Relaxed structures from a DFT study of interstitial N at the 30° Shockley partial in Ge (Fd-3m)

They can include metastable forms and reference structures, such as a clean host or a free molecule. Learned potentials proposed many of the starting structures, and made any amorphous part.

The defect in the dipole's cell (Ge576N, charge +1), relaxed in r2SCAN:
577
Lattice="21.4749 -19.7064 0.976 20.3655 19.7064 -0.8394 0 0 16.0607" pbc="T T T"
Ge 12.515 9.416 -0.335
Ge 28.771 10.257 -0.275
Ge 17.228 6.141 -0.16
Ge 26.493 6.968 -0.171
Ge 19.528 9.415 -0.151
Ge 26.472 9.417 -0.19
Ge 14.853 10.232 -0.221
Ge 14.877 12.703 -0.207
Ge 17.283 3.684 -0.087
Ge 24.243 3.686 -0.057
Ge 24.189 6.14 -0.123
Ge 19.549 6.957 -0.128
Ge 21.847 10.233 -0.143
Ge 21.854 12.691 -0.121
Ge 17.214 13.52 -0.142
Ge 24.169 13.513 -0.145
Ge 17.274 15.985 -0.071
Ge 24.206 15.97 -0.083
Ge 21.943 2.859 -0.038
Ge 19.614 16.808 -0.041
Ge 19.752 -0.417 0.095
Ge 26.672 -0.422 0.108
Ge 15.203 0.404 0.079
Ge 22.052 0.404 0.08
Ge 28.938 0.454 0.082
Ge 19.892 -2.871 0.199
Ge 12.938 -0.429 0.156
Ge 12.971 -2.899 0.287
Ge 26.878 -2.874 0.294
Ge 29.323 -6.963 0.438
Ge 10.747 -6.299 0.46
Ge 31.659 -6.114 0.54
Ge 10.742 -3.893 0.458
Ge 31.663 -3.622 0.499
Ge 8.41 -7.019 0.584
Ge 6.142 -2.895 0.698
Ge 34.029 -2.834 0.854
Ge 6.205 -0.41 0.87
Ge 3.949 0.429 0.96
Ge 41.249 -0.423 1.06
Ge 38.943 0.422 1.097
Ge 4.232 2.885 1.193
Ge 34.21 -0.372 1.263
Ge 6.602 3.686 1.278
Ge 6.647 6.152 1.368
Ge 34.554 3.783 1.488
Ge 34.58 6.22 1.538
Ge 8.997 6.934 1.582
Ge 11.347 10.258 1.645
Ge 13.715 6.133 1.75
Ge 29.934 7.062 1.725
Ge 29.933 9.489 1.722
Ge 9.601 -0.652 1.791
Ge 11.437 2.809 1.755
Ge 32.251 3.021 1.762
Ge 13.758 3.668 1.836
Ge 27.657 6.169 1.834
Ge 16.044 6.955 1.829
Ge 16.032 9.418 1.8
Ge 18.359 10.237 1.849
Ge 25.314 10.229 1.827
Ge 25.314 12.679 1.845
Ge 18.462 2.86 1.948
Ge 27.694 3.715 1.906
Ge 20.716 6.136 1.891
Ge 23.028 6.955 1.885
Ge 23.004 9.409 1.863
Ge 18.375 12.7 1.87
Ge 20.701 13.518 1.892
Ge 23.075 16.806 1.946
Ge 25.406 2.869 1.96
Ge 20.774 3.68 1.958
Ge 20.753 15.977 1.959
Ge 16.293 -0.418 2.14
Ge 23.222 -0.421 2.1
Ge 30.06 -0.401 2.098
Ge 11.751 0.383 2.135
Ge 18.594 0.407 2.103
Ge 25.504 0.413 2.089
Ge 18.753 -16.82 2.175
Ge 21.081 -15.989 2.154
Ge 21.134 -13.53 2.239
Ge 21.065 -3.693 2.219
Ge 16.425 -2.873 2.229
Ge 23.376 -2.875 2.23
Ge 16.524 -12.683 2.298
Ge 23.461 -12.711 2.259
Ge 16.524 -10.233 2.329
Ge 23.477 -10.25 2.296
Ge 18.836 -9.417 2.29
Ge 25.807 -9.439 2.347
Ge 18.811 -6.964 2.281
Ge 25.793 -6.975 2.331
Ge 14.174 -6.159 2.347
Ge 21.124 -6.148 2.273
Ge 14.131 -3.706 2.293
Ge 28.077 -3.692 2.341
Ge 28.122 -6.157 2.415
Ge 9.582 -3.008 2.432
Ge 30.395 -2.832 2.423
Ge 32.215 0.648 2.354
Ge 30.492 -10.288 2.515
Ge 11.894 -9.449 2.461
Ge 11.882 -7.012 2.482
Ge 32.843 -6.963 2.579
Ge 7.256 -6.215 2.613
Ge 7.277 -3.777 2.652
Ge 35.19 -6.17 2.765
Ge 35.236 -3.702 2.84
Ge 7.579 0.375 2.795
Ge 37.603 -2.898 2.922
Ge 2.819 -0.426 2.948
Ge 0.529 0.418 2.992
Ge 37.88 -0.438 3.12
Ge 35.626 0.412 3.174
Ge 7.801 2.822 3.268
Ge 35.699 2.891 3.428
Ge 10.177 6.076 3.626
Ge 33.427 7.023 3.568
Ge 10.173 3.58 3.687
Ge 31.096 3.896 3.737
Ge 31.091 6.303 3.716
Ge 12.512 6.932 3.729
Ge 12.517 9.415 3.681
Ge 26.5 6.976 3.849
Ge 26.476 9.426 3.83
Ge 14.855 10.231 3.793
Ge 28.781 10.259 3.758
Ge 14.879 12.701 3.809
Ge 14.953 2.853 3.89
Ge 28.87 2.895 3.901
Ge 17.276 3.677 3.932
Ge 17.221 6.136 3.856
Ge 24.197 6.143 3.897
Ge 19.543 6.955 3.888
Ge 19.526 9.415 3.862
Ge 21.846 10.235 3.871
Ge 21.86 12.694 3.89
Ge 17.216 13.513 3.881
Ge 24.178 13.515 3.867
Ge 24.226 15.974 3.925
Ge 21.95 2.862 3.982
Ge 24.251 3.688 3.965
Ge 17.273 15.974 3.952
Ge 19.609 16.805 3.98
Ge 19.788 -0.415 4.111
Ge 26.637 -0.418 4.124
Ge 15.08 0.402 4.129
Ge 22.082 0.408 4.103
Ge 28.899 0.425 4.073
Ge 22.216 -16.819 4.154
Ge 17.633 -15.974 4.208
Ge 24.557 -15.989 4.183
Ge 17.595 -3.694 4.238
Ge 19.897 -2.87 4.215
Ge 12.77 -0.453 4.235
Ge 17.671 -13.517 4.284
Ge 24.617 -13.528 4.269
Ge 19.987 -12.7 4.257
Ge 26.958 -12.718 4.34
Ge 19.993 -10.241 4.293
Ge 15.368 -9.417 4.348
Ge 22.313 -9.427 4.3
Ge 15.346 -6.968 4.342
Ge 22.291 -6.969 4.29
Ge 24.613 -6.157 4.322
Ge 17.651 -6.147 4.29
Ge 24.558 -3.7 4.26
Ge 12.973 -2.9 4.31
Ge 26.873 -2.868 4.308
Ge 13.068 -10.254 4.434
Ge 26.984 -10.249 4.368
Ge 29.333 -6.956 4.447
Ge 29.325 -9.439 4.492
Ge 10.699 -6.166 4.487
Ge 31.672 -6.103 4.543
Ge 10.684 -3.704 4.491
Ge 31.687 -3.608 4.486
Ge 8.403 -7.005 4.612
Ge 6.185 -2.925 4.704
Ge 34.081 -2.865 4.848
Ge 6.397 -0.458 4.812
Ge 4.095 0.409 4.917
Ge 32.313 0.639 4.928
Ge 41.241 -0.429 5.13
Ge 34.461 -0.425 5.163
Ge 38.964 0.419 5.18
Ge 4.253 2.876 5.195
Ge 6.615 3.677 5.272
Ge 6.656 6.147 5.371
Ge 34.589 3.784 5.461
Ge 34.595 6.221 5.543
Ge 32.301 2.988 5.628
Ge 9.002 6.934 5.591
Ge 11.346 10.263 5.658
Ge 11.405 2.791 5.785
Ge 13.702 6.121 5.77
Ge 16.035 6.945 5.845
Ge 29.955 7.022 5.764
Ge 16.03 9.409 5.814
Ge 29.944 9.46 5.752
Ge 25.31 10.229 5.846
Ge 13.739 3.65 5.857
Ge 27.712 3.708 5.905
Ge 20.716 6.139 5.906
Ge 27.664 6.161 5.851
Ge 23.027 6.957 5.9
Ge 23 9.411 5.879
Ge 18.36 10.227 5.865
Ge 18.383 12.688 5.884
Ge 25.306 12.677 5.868
Ge 20.708 13.513 5.905
Ge 30.284 -0.365 5.978
Ge 18.465 2.863 5.962
Ge 25.421 2.866 5.98
Ge 20.776 3.683 5.974
Ge 20.764 15.972 5.968
Ge 23.089 16.807 5.953
Ge 16.326 -0.42 6.111
Ge 23.235 -0.42 6.14
Ge 18.616 0.41 6.094
Ge 25.528 0.411 6.13
Ge 18.76 -16.814 6.194
Ge 21.083 -15.98 6.178
Ge 21.068 -3.69 6.236
Ge 16.428 -2.875 6.237
Ge 23.38 -2.874 6.248
Ge 21.136 -13.522 6.257
Ge 16.535 -12.677 6.308
Ge 23.462 -12.701 6.277
Ge 16.528 -10.228 6.344
Ge 23.482 -10.24 6.311
Ge 18.84 -9.414 6.307
Ge 18.812 -6.961 6.3
Ge 25.807 -6.962 6.343
Ge 21.125 -6.146 6.291
Ge 14.136 -3.71 6.315
Ge 28.108 -3.668 6.345
Ge 11.575 0.357 6.258
Ge 11.897 -9.456 6.446
Ge 25.813 -9.428 6.363
Ge 11.886 -7.02 6.444
Ge 14.179 -6.164 6.355
Ge 28.14 -6.139 6.423
Ge 30.442 -2.807 6.414
Ge 30.494 -10.287 6.527
Ge 32.84 -6.957 6.592
Ge 7.244 -6.215 6.642
Ge 9.548 -2.996 6.582
Ge 7.252 -3.78 6.706
Ge 35.191 -6.179 6.784
Ge 35.244 -3.714 6.861
Ge 37.599 -2.895 6.943
Ge 2.911 -0.426 6.912
Ge 7.386 0.413 6.92
Ge 0.632 0.419 6.967
Ge 37.794 -0.425 7.169
Ge 35.516 0.459 7.219
Ge 9.526 -0.644 7.254
Ge 7.763 2.844 7.301
Ge 35.675 2.923 7.445
Ge 10.166 6.081 7.645
Ge 33.438 7.02 7.576
Ge 10.153 3.588 7.708
Ge 31.177 3.695 7.731
Ge 31.15 6.162 7.718
Ge 12.505 6.934 7.745
Ge 12.514 9.418 7.695
Ge 26.473 9.414 7.843
Ge 14.856 10.223 7.808
Ge 28.773 10.252 7.764
Ge 14.886 12.69 7.819
Ge 14.965 2.853 7.902
Ge 28.888 2.892 7.908
Ge 17.28 3.686 7.946
Ge 17.225 6.143 7.872
Ge 24.192 6.14 7.911
Ge 19.546 6.958 7.904
Ge 26.497 6.964 7.861
Ge 19.525 9.417 7.882
Ge 21.844 10.235 7.889
Ge 21.852 12.693 7.912
Ge 17.223 13.507 7.89
Ge 24.166 13.516 7.888
Ge 24.204 15.972 7.949
Ge 29.114 0.448 8.021
Ge 21.949 2.859 7.996
Ge 24.252 3.685 7.974
Ge 17.289 15.968 7.957
Ge 19.628 16.805 7.99
Ge 19.758 -0.416 8.136
Ge 26.798 -0.414 8.105
Ge 15.197 0.405 8.111
Ge 22.062 0.405 8.124
Ge 22.238 -16.816 8.162
Ge 17.628 -15.974 8.226
Ge 24.575 -15.987 8.189
Ge 19.893 -2.87 8.231
Ge 12.932 -0.429 8.187
Ge 17.669 -13.516 8.3
Ge 24.627 -13.526 8.277
Ge 19.986 -12.697 8.275
Ge 26.968 -12.724 8.349
Ge 19.997 -10.238 8.309
Ge 22.318 -9.422 8.316
Ge 22.301 -6.963 8.303
Ge 17.643 -6.145 8.307
Ge 24.625 -6.149 8.334
Ge 17.588 -3.69 8.255
Ge 24.575 -3.689 8.271
Ge 12.97 -2.899 8.318
Ge 26.901 -2.868 8.316
Ge 26.989 -10.252 8.381
Ge 13.053 -10.239 8.448
Ge 15.364 -9.422 8.364
Ge 15.336 -6.971 8.36
Ge 29.327 -9.438 8.505
Ge 29.334 -6.954 8.461
Ge 10.746 -6.298 8.491
Ge 10.739 -3.892 8.489
Ge 31.682 -3.6 8.499
Ge 8.41 -7.021 8.621
Ge 31.67 -6.097 8.56
Ge 6.139 -2.89 8.732
Ge 34.074 -2.872 8.861
Ge 6.199 -0.406 8.904
Ge 3.942 0.43 8.994
Ge 41.333 -0.43 9.099
Ge 39.064 0.421 9.128
Ge 34.374 -0.422 9.19
Ge 4.232 2.887 9.224
Ge 6.602 3.686 9.308
Ge 6.647 6.152 9.398
Ge 34.587 3.789 9.502
Ge 34.598 6.225 9.561
Ge 8.996 6.935 9.612
Ge 29.967 7.001 9.725
Ge 29.948 9.446 9.741
Ge 11.346 10.263 9.674
Ge 9.596 -0.651 9.822
Ge 11.434 2.809 9.785
Ge 32.312 2.97 9.776
Ge 13.712 6.134 9.781
Ge 16.029 9.419 9.835
Ge 13.755 3.669 9.867
Ge 27.722 3.7 9.917
Ge 20.714 6.137 9.922
Ge 27.673 6.156 9.858
Ge 16.041 6.956 9.862
Ge 23.027 6.956 9.915
Ge 23.002 9.41 9.894
Ge 18.358 10.235 9.884
Ge 25.313 10.229 9.857
Ge 18.374 12.697 9.908
Ge 25.313 12.679 9.876
Ge 20.7 13.517 9.927
Ge 18.461 2.862 9.978
Ge 25.429 2.863 9.984
Ge 20.773 3.68 9.987
Ge 20.753 15.975 9.996
Ge 23.075 16.807 9.981
Ge 23.28 -0.418 10.125
Ge 30.19 -0.402 10.115
Ge 18.588 0.408 10.133
Ge 25.596 0.41 10.095
Ge 18.773 -16.814 10.202
Ge 21.094 -15.982 10.188
Ge 21.074 -3.687 10.247
Ge 16.288 -0.419 10.171
Ge 11.746 0.383 10.166
Ge 21.142 -13.523 10.269
Ge 16.538 -12.675 10.327
Ge 23.468 -12.706 10.289
Ge 23.483 -10.245 10.325
Ge 18.843 -9.412 10.32
Ge 18.817 -6.958 10.311
Ge 21.131 -6.143 10.302
Ge 14.129 -3.708 10.323
Ge 16.423 -2.875 10.26
Ge 23.389 -2.872 10.256
Ge 32.412 0.567 10.271
Ge 16.531 -10.226 10.359
Ge 25.813 -9.434 10.376
Ge 25.802 -6.97 10.358
Ge 14.173 -6.162 10.377
Ge 28.133 -6.155 10.441
Ge 28.097 -3.689 10.363
Ge 30.423 -2.839 10.444
Ge 30.492 -10.285 10.544
Ge 11.896 -9.453 10.486
Ge 11.881 -7.015 10.51
Ge 9.58 -3.007 10.463
Ge 32.841 -6.956 10.607
Ge 7.253 -6.213 10.644
Ge 7.275 -3.775 10.684
Ge 35.198 -6.191 10.792
Ge 7.574 0.377 10.828
Ge 35.248 -3.731 10.864
Ge 37.616 -2.911 10.947
Ge 2.83 -0.426 10.998
Ge 0.546 0.416 11.047
Ge 37.987 -0.459 11.125
Ge 35.773 0.434 11.086
Ge 7.8 2.823 11.299
Ge 35.712 2.899 11.453
Ge 33.434 7.022 11.588
Ge 10.172 3.581 11.717
Ge 31.113 3.84 11.741
Ge 10.175 6.077 11.657
Ge 31.111 6.265 11.742
Ge 12.514 9.418 11.712
Ge 12.511 6.934 11.759
Ge 14.851 10.234 11.83
Ge 28.787 10.244 11.77
Ge 14.951 2.853 11.919
Ge 28.872 2.898 11.941
Ge 17.219 6.137 11.888
Ge 24.2 6.14 11.92
Ge 19.542 6.955 11.919
Ge 26.505 6.969 11.869
Ge 19.525 9.414 11.895
Ge 26.478 9.421 11.854
Ge 21.845 10.235 11.902
Ge 14.872 12.706 11.85
Ge 21.859 12.694 11.923
Ge 17.21 13.514 11.918
Ge 24.177 13.515 11.899
Ge 21.954 2.861 12.005
Ge 17.274 3.678 11.962
Ge 24.257 3.684 11.983
Ge 17.265 15.976 11.992
Ge 24.225 15.974 11.959
Ge 19.603 16.804 12.017
Ge 19.797 -0.415 12.129
N 32.771 0.185 12.088
Ge 22.096 0.407 12.113
Ge 29.01 0.437 12.095
Ge 22.221 -16.819 12.187
Ge 17.647 -15.968 12.24
Ge 24.56 -15.988 12.217
Ge 19.9 -2.87 12.242
Ge 26.711 -0.419 12.16
Ge 15.076 0.401 12.157
Ge 17.678 -13.511 12.315
Ge 24.618 -13.527 12.301
Ge 19.993 -12.695 12.288
Ge 19.997 -10.237 12.324
Ge 22.317 -9.423 12.33
Ge 22.297 -6.964 12.319
Ge 17.652 -6.147 12.319
Ge 17.596 -3.694 12.267
Ge 24.567 -3.693 12.287
Ge 12.972 -2.901 12.34
Ge 26.892 -2.874 12.333
Ge 12.768 -0.455 12.264
Ge 26.958 -12.719 12.371
Ge 26.983 -10.251 12.399
Ge 15.369 -9.417 12.377
Ge 15.346 -6.968 12.372
Ge 24.621 -6.154 12.35
Ge 13.067 -10.253 12.461
Ge 29.323 -9.443 12.523
Ge 29.329 -6.961 12.478
Ge 10.699 -6.168 12.515
Ge 10.683 -3.706 12.52
Ge 31.67 -3.618 12.512
Ge 8.406 -7.016 12.632
Ge 31.665 -6.109 12.58
Ge 6.184 -2.924 12.736
Ge 6.399 -0.458 12.85
Ge 34.063 -2.918 12.864
Ge 34.39 -0.471 12.862
Ge 4.097 0.408 12.961
Ge 41.225 -0.431 13.182
Ge 38.935 0.414 13.238
Ge 4.254 2.876 13.229
Ge 6.615 3.677 13.304
Ge 6.656 6.146 13.403
Ge 34.604 3.803 13.503
Ge 34.595 6.241 13.571
Ge 9.002 6.933 13.623
Ge 32.096 0.789 13.679
Ge 11.344 10.261 13.691
Ge 11.405 2.791 13.815
Ge 32.266 3.174 13.79
Ge 13.702 6.121 13.8
Ge 29.953 7.021 13.779
Ge 16.028 9.412 13.848
Ge 29.942 9.459 13.769
Ge 13.739 3.65 13.887
Ge 27.698 3.711 13.939
Ge 20.717 6.137 13.933
Ge 27.661 6.165 13.877
Ge 16.035 6.946 13.878
Ge 23.029 6.955 13.924
Ge 23.002 9.409 13.906
Ge 18.358 10.229 13.898
Ge 25.313 10.226 13.871
Ge 18.379 12.692 13.919
Ge 25.308 12.675 13.896
Ge 20.705 13.514 13.938
Ge 18.466 2.862 13.988
Ge 25.41 2.867 14.005
Ge 20.776 3.681 13.998
Ge 20.76 15.973 14.003
Ge 23.085 16.806 13.986
Ge 16.327 -0.421 14.135
Ge 18.618 0.408 14.113
Ge 25.525 0.412 14.138
Ge 18.757 -16.82 14.227
Ge 21.081 -15.984 14.21
Ge 23.232 -0.421 14.15
Ge 30.088 -0.45 14.21
Ge 21.132 -13.525 14.29
Ge 16.538 -12.67 14.339
Ge 23.459 -12.705 14.309
Ge 23.477 -10.245 14.342
Ge 18.841 -9.413 14.338
Ge 18.812 -6.96 14.33
Ge 21.126 -6.146 14.32
Ge 14.136 -3.711 14.344
Ge 21.067 -3.691 14.264
Ge 16.428 -2.876 14.265
Ge 23.38 -2.875 14.274
Ge 11.578 0.357 14.288
Ge 16.529 -10.223 14.375
Ge 25.808 -9.436 14.395
Ge 25.797 -6.972 14.376
Ge 14.179 -6.164 14.384
Ge 28.082 -3.693 14.384
Ge 11.895 -9.457 14.474
Ge 11.886 -7.021 14.473
Ge 28.129 -6.16 14.459
Ge 30.424 -2.877 14.472
Ge 30.492 -10.288 14.56
Ge 32.831 -6.96 14.628
Ge 9.55 -2.997 14.612
Ge 7.247 -6.22 14.664
Ge 7.255 -3.784 14.732
Ge 35.174 -6.163 14.823
Ge 35.219 -3.69 14.912
Ge 37.571 -2.882 14.974
Ge 2.897 -0.426 14.953
Ge 0.61 0.417 15.015
Ge 7.394 0.413 14.951
Ge 37.626 -0.402 15.171
Ge 35.247 0.474 15.205
Ge 9.532 -0.646 15.286
Ge 7.765 2.845 15.332
Ge 35.641 2.911 15.497
Ge 33.428 7.028 15.615
Ge 10.155 3.588 15.739
Ge 10.167 6.081 15.676
Ge 31.101 3.818 15.84
Ge 31.109 6.253 15.786
Ge 12.507 6.933 15.776
Ge 14.968 2.852 15.931
Ge 28.845 2.908 15.955
Ge 22.234 -16.819 16.195
Ge 24.572 -15.99 16.221
Ge 17.61 -15.988 16.254
Ge 17.655 -13.526 16.333
Ge 24.624 -13.53 16.309
Ge 19.976 -12.705 16.306
Ge 19.99 -10.245 16.34
Ge 22.311 -9.429 16.347
Ge 22.293 -6.97 16.335
Ge 17.642 -6.145 16.337
Ge 17.588 -3.69 16.284
Ge 24.558 -3.698 16.304
Ge 26.965 -12.728 16.381
Ge 26.984 -10.257 16.413
Ge 15.362 -9.419 16.395
Ge 15.335 -6.97 16.39
Ge 24.615 -6.157 16.367
Ge 13.051 -10.232 16.48
Ge 29.322 -9.446 16.539
